Relaxed structures: amorphous Si67La20Zr13 oxynitride with 35% N

A learned potential made each cell by melting and quenching, and DFT then relaxed it at 0 K.

A cell of the glass, with its volume free (La8N22O41Si26Zr5), relaxed in r2SCAN+rVV10:
102
Lattice="11.0049 0 0 0 11.0049 0 0 0 11.0049" pbc="T T T"
Si 1.377 4.504 0.029
O 0.077 3.476 0.076
O 2.796 3.761 0.196
Si 6.88 7.775 0.29
Si 1.733 8.675 0.349
N 5.991 6.35 0.429
N 1.179 10.314 0.368
O 10.015 1.271 0.865
O 5.456 2.354 0.932
La 8.798 5.221 0.958
O 1.28 5.671 1.084
O 9.766 9.382 1.446
Si 10.717 2.621 1.464
La 3.513 5.855 1.799
O 1.926 8.064 1.837
O 7.202 8.454 1.803
N 1.143 1.929 2.199
Zr 0.061 0.023 2.257
N 9.87 3.647 2.432
Si 5.769 2.476 2.502
Si 8.71 8.653 2.476
O 3.9 9.526 2.727
O 7.226 1.817 2.817
O 5.46 4.019 2.926
O 9.518 7.311 2.888
N 7.638 5.557 3.002
Si 2.469 8.887 3.164
O 4.73 1.475 3.262
O 2.44 4.178 3.404
O 1.27 9.98 3.433
O 9.647 0.734 3.602
Si 1.652 2.77 3.62
Si 6.135 5.376 3.681
N 5.001 6.649 3.669
La 5.941 9.307 3.734
O 8.381 9.566 3.721
Si 8.244 1.382 4.022
Si 9.935 3.77 4.106
Si 8.719 6.308 4.053
N 2.561 7.643 4.285
O 2.528 1.726 4.615
Si 4.083 1.301 4.728
O 8.597 2.863 4.731
N 9.955 5.353 4.657
N 0.378 3.069 4.753
La 1.284 5.677 5.038
Si 4.043 7.262 4.97
O 7.254 0.555 5.095
O 8.086 7.33 5.13
O 4.293 10.769 5.193
O 6.27 4.968 5.251
O 4.83 2.225 5.838
La 9.736 8.88 5.78
N 5.095 8.356 5.872
O 3.627 6.216 6.235
Zr 7.225 3.387 6.423
N 0.805 0.187 6.536
Zr 0.975 2.142 6.569
O 0.985 8.385 6.601
Si 4.604 9.836 6.552
Si 7.338 0.3 6.809
O 2.649 3.287 6.966
Zr 5.584 5.959 7.025
O 8.284 4.892 7.081
Si 1.516 9.837 7.147
Si 4.215 2.946 7.245
N 8.314 9.994 7.182
N 7.915 1.775 7.346
O 0.563 5.73 7.26
O 3.174 9.646 7.294
N 5.459 4.031 7.477
N 5.738 10.776 7.485
O 9.099 7.485 7.818
O 10.788 3.208 7.943
Si 8.508 6.016 8.23
O 4.116 1.819 8.44
Si 0.024 4.74 8.397
La 2.276 7.118 8.409
N 6.936 6.368 8.75
Zr 7.93 8.892 8.819
O 1.237 9.591 8.774
Si 5.259 0.677 8.943
O 4.438 6.22 8.905
O 9.66 5.276 9.182
O 0.64 1.094 9.459
La 9.105 1.722 9.489
O 1.253 5.02 9.474
N 6.561 1.424 9.683
N 9.737 9.968 9.799
Si 0.392 10.541 9.811
Si 5.725 5.744 9.868
N 4.192 10.832 9.98
O 5.587 4.127 10.094
N 6.136 8.888 10.224
Si 4.489 9.253 10.316
Si 6.375 2.797 10.611
N 3.182 8.225 10.557
O 0.343 7.914 10.747
N 8.541 7.655 10.758
La 2.667 1.454 10.856
O 7.904 3.302 10.942
Si 9.873 8.666 10.903

A cell of the glass, with its volume free (La8N22O41Si26Zr5), relaxed in r2SCAN+rVV10:
102
Lattice="10.9746 0 0 0 10.9746 0 0 0 10.9746" pbc="T T T"
Si 6.686 5.246 0.16
O 0.74 2.23 0.32
N 5.344 6.251 0.326
Si 1.214 7.63 0.408
La 7.633 2.466 0.471
Si 9.636 5.735 0.501
O 2.976 3.397 0.557
O 9.705 0.436 0.797
Si 2.327 1.916 0.753
N 9.467 4.132 1.094
N 2.786 7.382 1.163
N 5.86 9.887 1.314
N 6.66 4.28 1.523
O 0.432 8.644 1.48
O 5.741 1.749 1.782
O 9.329 6.8 1.847
La 7 7.647 1.784
N 2.265 0.898 2.077
La 3.278 9.694 2.105
O 8.988 9.167 2.219
Si 6.037 0.245 2.327
La 2.437 5.064 2.26
Si 9.206 10.801 2.292
Si 10.22 8.038 2.416
O 7.725 0.518 2.475
Si 9.75 4.043 2.753
O 10.966 5.155 3.044
O 3.865 3.689 3.099
O 10.432 2.619 3.216
Zr 5.766 3.59 3.221
O 5.258 7.602 3.334
Zr 0.904 0.888 3.63
N 5.066 10.76 3.65
N 10.028 0.115 3.664
N 8.43 4.202 3.91
N 10.873 7.632 3.921
N 1.568 9.914 4.308
Si 0.277 6 4.442
O 5.632 5.166 4.53
O 6.357 2.06 4.601
Si 5.831 6.741 4.574
N 1.869 5.498 4.72
N 7.551 7.044 4.775
La 8.832 1.885 4.868
Si 5.577 0.661 4.965
Si 8.345 5.438 5.111
Si 0.391 8.823 5.071
O 0.809 1.748 5.484
N 10.056 5.577 5.597
O 6.825 10.798 5.752
O 4.985 7.348 5.899
La 3.244 9.464 5.862
O 3.094 3.245 6.024
N 9.841 9.244 5.955
Si 2.316 4.682 6.082
Zr 7.82 8.797 6.05
N 4.402 0.776 6.203
O 1.284 8.004 6.201
O 7.745 4.954 6.569
Si 0.768 1.065 6.917
Si 3.561 2.031 6.994
Si 10.36 4.744 7.041
O 3.357 5.471 7.09
O 0.951 10.373 7.093
O 9.771 3.227 7.203
O 1.03 4.609 7.173
N 10.069 0.801 7.347
Si 4.463 6.619 7.275
Si 10.277 10.061 7.389
O 5.322 9.583 7.737
Zr 6.103 0.572 7.814
N 7.855 7.716 7.807
N 2.079 1.612 7.88
O 7.606 1.977 7.945
O 3.515 7.861 7.857
O 7.895 10.273 7.932
Si 9.192 1.998 8.123
O 4.68 2.336 8.156
O 5.584 6.037 8.226
O 9.849 5.568 8.334
Zr 7.685 5.762 8.433
La 1 6.996 8.523
O 3.023 10.251 8.581
Si 4.146 9.105 8.734
O 9.941 9.179 8.771
Si 8.259 8.973 8.853
Si 2.176 0.502 9.209
La 4.217 4.164 9.649
O 0.641 0.211 9.743
O 9.587 1.974 9.722
O 5.953 0.217 9.826
O 6.621 4.165 9.825
O 3.148 6.206 9.782
O 1.555 8.49 10.048
N 4.622 8.706 10.271
O 7.469 9.068 10.292
O 3.016 1.055 10.466
N 8.124 6.11 10.632
Si 5.97 9.781 10.638
Si 10.691 1.175 10.68
Si 3.973 7.115 10.898
N 0.197 6.332 10.958

A cell of the glass, with its volume free (La7N21O39Si25Zr5), relaxed in r2SCAN+rVV10:
97
Lattice="10.9386 0 0 0 10.9386 0 0 0 10.9386" pbc="T T T"
O 3.97 5.36 0.011
Si 10.865 5.815 0.028
O 7.887 3.622 0.293
La 2.174 9.227 0.327
Si 6.592 2.661 0.538
Si 7.992 5.199 0.753
O 1.32 5.667 0.915
N 8.205 9.493 0.895
N 9.638 5.39 1.176
La 1.128 1.696 1.317
O 5.516 3.595 1.265
Si 4.34 4.679 1.397
O 10.726 10.04 1.377
O 6.888 1.412 1.522
Zr 9.844 8.311 1.473
N 5.871 8.032 1.698
Si 6.87 9.267 1.848
N 3.005 3.7 1.975
O 7.253 5.626 2.111
Si 1.766 4.888 2.287
O 1.97 10.615 2.396
O 0.48 3.937 2.628
Si 6.098 6.687 2.633
O 0.84 8.114 2.593
Si 9.917 4.623 2.706
N 4.687 5.753 2.714
Si 6.365 1.012 3.035
N 4.695 1.266 3.132
O 8.981 3.39 3.094
O 10.547 1.404 3.159
N 6.817 10.274 3.222
Si 3.644 2.614 3.3
Zr 0.033 10.274 3.495
N 2.192 5.915 3.598
O 10.081 5.918 3.635
N 9.253 8.598 3.698
O 2.312 1.807 3.795
Si 1.645 7.535 3.917
Si 9.111 1.903 3.957
Zr 3.246 10.752 3.967
O 7.365 1.799 4.092
O 6.664 7.035 4.132
Si 3.769 5.459 4.161
O 9.154 0.102 4.349
O 2.897 8.572 4.266
N 4.027 3.773 4.426
Si 8.086 9.779 4.352
Si 9.916 7.227 4.624
O 1.306 10.617 5.014
N 0.541 7.569 5.226
N 6.726 4.573 5.444
Si 7.211 6.228 5.44
O 9.379 2.437 5.49
O 8.831 6.563 5.65
Si 5.079 4.072 5.733
O 3.863 0.266 5.827
N 4.215 5.703 5.836
O 7.552 9.563 5.819
La 1.033 1.988 6.041
Zr 7.525 2.878 6.385
N 5.303 2.646 6.632
N 6.557 6.94 6.812
La 2.204 9.141 6.759
Si 4.328 1.251 7.131
Si 4.87 6.736 7.053
O 4.263 8.249 7.084
O 0.274 3.678 7.23
La 0.552 5.825 7.543
O 10.681 0.631 7.563
La 6.619 9.213 7.772
N 2.802 1.518 7.87
O 8.15 4.211 7.861
N 0.151 8.576 7.967
N 5.351 0.289 8.067
O 7.741 1.623 8.051
Si 10.848 10.238 8.449
Zr 7.219 5.837 8.552
N 5.065 6.101 8.634
O 8.653 7.36 8.556
O 2.386 6.068 8.754
Si 6.495 1.074 8.974
La 9.839 2.703 9.053
Si 9.919 8.166 9.174
O 1.421 10.481 9.154
Si 2.196 1.079 9.371
N 9.566 9.823 9.501
O 10.666 4.921 9.656
Si 3.72 6.356 9.658
O 1.022 2.087 9.94
O 7.138 10.785 9.874
O 6.045 2.226 10.032
O 3.53 7.869 10.247
O 7.45 6.1 10.509
N 10.638 7.479 10.609
Si 8.617 10.672 10.634
O 2.882 0.609 10.798
O 9.295 1.171 10.853

A cell of the glass, with its volume free (La8N22O41Si26Zr5), relaxed in r2SCAN+rVV10:
102
Lattice="11.1412 0 0 0 11.1412 0 0 0 11.1412" pbc="T T T"
O 4.75 10.018 0.01
O 10.262 8.845 0.152
N 9.365 5.191 0.356
O 6.649 5.566 0.379
N 4.589 2.675 0.463
O 7.376 3.128 0.456
O 1.798 8.898 0.543
Si 5.942 9.192 0.715
La 2.215 0.505 1.002
Si 6.845 7.042 1.183
N 9.181 0.913 1.327
Si 6.097 2.683 1.334
O 3.256 4.95 1.251
O 6.943 10.291 1.467
Si 3.914 3.628 1.782
Si 9.411 5.924 1.909
N 5.551 7.985 1.88
O 0.518 2.224 2.108
La 1.915 6.555 2.13
Si 7.814 0.298 2.196
N 8.105 6.944 2.28
O 10.755 6.634 2.438
Si 10.339 1.351 2.508
N 6.712 1.56 2.54
O 2.9 2.587 2.626
O 3.1 10.4 2.649
N 5.392 3.658 2.659
O 9.28 4.612 2.929
O 10.929 11.102 3.152
Si 1.43 3.048 3.277
O 1.386 4.624 3.324
O 8.404 10.61 3.535
O 9.556 2.138 3.665
Si 6.271 2.697 3.784
La 6.41 8.769 3.905
O 3.542 6.36 4.049
Si 9.138 3.612 4.197
Si 3.46 10.378 4.199
Si 9.914 10.398 4.276
O 4.983 11.005 4.402
N 7.508 3.55 4.592
La 9.401 6.598 4.7
N 1.13 2.505 4.844
O 3.902 8.861 4.793
N 10.243 8.871 4.791
O 1.536 7.865 4.86
O 7.012 7.011 5.134
Si 3.098 7.465 5.148
O 2.367 11.131 5.076
N 5.52 2.307 5.351
N 10.026 4.285 5.476
La 3.651 4.507 5.484
O 10.104 0.228 5.593
Si 5.54 0.616 5.769
Si 0.335 8.424 5.867
Si 0.368 3.598 5.96
Zr 0.894 0.856 6.133
Si 6.721 3.406 6.135
O 6.977 11.137 6.077
O 1.563 4.57 6.514
N 5.948 4.83 6.612
Si 6.846 6.325 6.628
O 3.301 6.725 6.558
O 1.055 9.636 6.766
N 10.968 7.198 6.897
O 4.514 0.288 6.971
N 8.518 6.074 7.074
N 10.895 2.562 7.208
O 7.779 2.728 7.189
La 8.72 0.258 7.576
O 2.261 1.669 7.577
O 6.138 7.317 7.66
Si 9.49 7.361 7.745
Zr 9.247 4.121 7.787
N 8.896 8.932 8.023
Si 3.489 0.735 8.132
O 0.114 0.184 8.267
La 1.799 6.104 8.417
Si 1.146 10.069 8.36
N 2.704 10.537 8.833
O 4.383 1.607 9.173
Zr 0.452 2.321 9.169
O 3.76 4.228 9.243
N 10.909 4.438 9.172
La 5.439 5.975 9.287
O 0.902 8.749 9.297
O 7.834 4.517 9.367
O 9.634 6.859 9.384
N 3.55 7.253 9.547
O 9.599 2.03 9.74
Zr 8.683 8.806 10.04
Si 3.757 2.841 10.059
O 8.692 10.848 10.094
Zr 3.284 9 10.188
Si 10.492 5.667 10.288
O 2.199 2.394 10.404
Si 9.679 0.79 10.824
N 0.688 6.542 10.841
O 0.174 0.639 10.905
N 6.903 8.128 10.885
Si 0.525 8.215 10.872
Si 7.871 4.551 10.966

A cell of the glass, with its volume free (La8N22O41Si26Zr5), relaxed in r2SCAN+rVV10:
102
Lattice="11.0652 0 0 0 11.0652 0 0 0 11.0652" pbc="T T T"
N 8.643 5.37 0.192
N 5.523 1.82 0.264
Zr 5.229 7.646 0.447
Si 8.573 3.733 0.546
Si 7.335 10.305 0.633
N 0.438 9.455 0.671
O 8.792 9.505 0.681
O 4.85 5.668 0.796
O 3.032 10.798 0.782
O 10.029 2.944 0.862
La 1.19 3.688 1.075
N 6.197 9.406 1.431
Si 1.558 10.498 1.43
O 7.665 0.6 1.51
O 3.263 7.981 1.459
Si 6.565 1.834 1.628
La 8.378 7.18 1.728
O 1.153 0.989 1.826
N 7.507 3.259 1.807
Zr 3.59 1.433 1.939
O 3.626 3.516 1.918
La 9.932 0.462 2.507
O 1.453 5.474 2.599
O 5.901 7.295 2.58
Si 2.989 8.634 2.94
O 1.808 9.731 2.893
N 5.561 1.561 2.961
Si 5.898 8.909 3.033
N 8.882 5.233 3.149
Si 8.086 3.782 3.334
La 4.177 5.556 3.338
O 4.365 9.441 3.448
O 2.985 1.334 3.915
N 0.674 3.293 3.935
O 9.103 2.579 3.953
Si 0.992 4.946 4.049
O 9.214 10.053 4.005
O 2.815 7.514 4.072
O 8.904 7.582 4.246
Si 5.622 2.499 4.35
N 6.756 3.764 4.368
N 6.704 9.277 4.45
Si 9.255 6.021 4.582
O 4.292 3.39 4.682
O 10.83 0.911 4.801
Si 10.519 2.572 4.791
O 10.905 5.907 4.819
Si 8.335 9.032 4.876
O 2.258 4.936 5.11
O 5.604 6.119 5.082
Zr 2.549 2.603 5.336
Si 6.575 4.973 5.603
O 5.886 1.605 5.766
N 8.29 5.451 5.878
La 5.098 10.173 5.881
La 1.815 7.197 6.208
Si 0.151 0.921 6.413
N 10.744 2.603 6.503
O 8.395 8.928 6.519
O 1.754 0.918 6.567
O 0.152 8.454 6.947
N 5.821 4.159 6.972
O 3.738 8.61 7.03
O 3.804 2.179 7.112
Si 5.389 2.482 7.136
O 10.515 10.967 7.414
Si 8.886 5.199 7.451
O 10.501 5.045 7.609
Si 0.068 3.545 7.907
O 8.385 3.686 7.853
O 1.684 3.951 7.889
O 5.267 6.601 7.997
O 6.046 9.069 7.967
Si 11.033 9.544 8.1
Si 4.728 8.121 8.23
Si 5.315 5.036 8.37
O 2.271 6.534 8.361
Zr 8.01 8.42 8.43
N 8.318 6.386 8.493
N 6.254 1.98 8.552
O 1.375 9.813 8.909
Si 7.374 3.199 9.021
Si 2.36 5.024 8.958
La 2.334 1.045 9.077
N 3.94 4.469 9.143
O 4.424 0.22 9.24
N 11.058 2.656 9.313
N 9.862 9.114 9.302
N 6.497 4.616 9.616
Si 5.743 0.888 9.838
O 4.149 8.184 9.771
Si 7.63 5.945 10.011
O 6.907 10.791 10.195
N 8.31 2.664 10.291
Si 9.923 2.03 10.351
O 1.705 5.256 10.445
La 1.823 7.892 10.392
N 7.011 7.453 10.502
Si 10.166 9.948 10.779
N 10.113 0.51 10.867
O 2.877 2.479 10.925
Zr 4.532 3.828 11.054

A cell of the glass, with its volume free (La7N21O39Si25Zr5), relaxed in r2SCAN+rVV10:
97
Lattice="10.8538 0 0 0 10.8538 0 0 0 10.8538" pbc="T T T"
O 3.358 7.525 0.052
N 9.213 3.328 0.287
Si 5.915 9.208 0.42
La 0.511 1.836 0.497
O 3.614 3.758 0.529
O 7.2 10.184 0.628
Si 9.53 4.881 0.929
O 6.406 7.737 0.996
O 0.118 8.576 0.966
La 7.398 1.667 1.124
Si 4.328 2.423 1.079
O 8.107 5.782 1.12
Zr 9.034 9.221 1.22
O 4.636 9.629 1.4
O 1.771 5.924 1.763
N 9.527 0.305 1.877
O 3.419 1.228 1.908
O 1.545 3.24 1.944
O 5.317 2.959 2.277
Si 1.082 4.695 2.488
N 10.165 4.728 2.528
Si 4.157 10.719 2.545
O 5.43 5.498 2.881
O 8.589 8.242 2.919
O 5.675 0.407 2.955
La 4.634 7.59 3.262
Si 9.532 0.928 3.479
Si 5.1 4.046 3.549
La 7.817 5.503 3.454
O 7.888 1.39 3.688
N 10.577 2.177 3.826
N 3.322 9.983 3.756
O 2.954 6.535 4.018
Si 10.348 3.823 4.092
Si 6.705 0.38 4.199
La 2.135 2.07 4.343
O 6.487 3.743 4.346
N 1.107 4.499 4.25
N 3.672 3.893 4.421
Si 8.141 8.414 4.486
O 7.139 9.728 4.528
O 9.548 10.691 4.668
Si 2.604 5.191 4.836
N 7.169 7.123 4.906
O 9.153 4.273 5.063
Si 2.668 9.936 5.331
O 1.012 10.121 5.305
O 9.54 8.357 5.369
O 5.998 1.028 5.5
Si 10.342 9.762 5.705
O 4.879 7.137 5.956
O 2.741 8.521 6.103
N 3.254 0.431 6.211
La 7.377 3.132 6.355
Si 6.456 6.774 6.424
N 2.459 5.776 6.461
Si 4.895 0.481 6.632
Si 3.415 7.177 6.685
N 9.289 1.695 6.869
O 0.864 3.29 6.949
O 5.296 9.767 7.007
N 6.398 5.229 7.096
O 10.019 9.801 7.318
N 7.155 7.873 7.573
Si 10.453 2.585 7.673
Zr 0.932 5.199 7.744
O 10.292 6.579 7.766
N 5.154 1.343 8.004
Si 6.274 9.197 8.184
O 3.653 7.46 8.266
Zr 9.147 8.022 8.339
O 9.702 3.899 8.403
Zr 9.017 0.526 8.473
O 7.469 10.193 8.566
Si 6.062 5.123 8.767
O 10.76 1.637 9.008
La 3.266 0.237 9.079
N 4.961 3.823 9.089
N 7.529 2.287 9.222
Si 5.75 2.256 9.255
N 2.159 5.066 9.414
O 0.95 8.18 9.436
O 2.592 2.341 9.563
Si 8.512 3.673 9.603
N 7.571 5.058 9.635
Si 3.32 3.821 9.744
Si 4.412 7.547 9.695
N 5.272 9.103 9.662
N 5.663 6.439 9.796
O 9.848 9.923 9.972
O 8.353 7.707 10.235
Si 0.492 9.36 10.427
O 1.508 10.596 10.623
Si 7.219 6.512 10.663
N 5.241 1.589 10.781
O 10.52 5.717 10.839
Zr 1.523 6.582 10.761
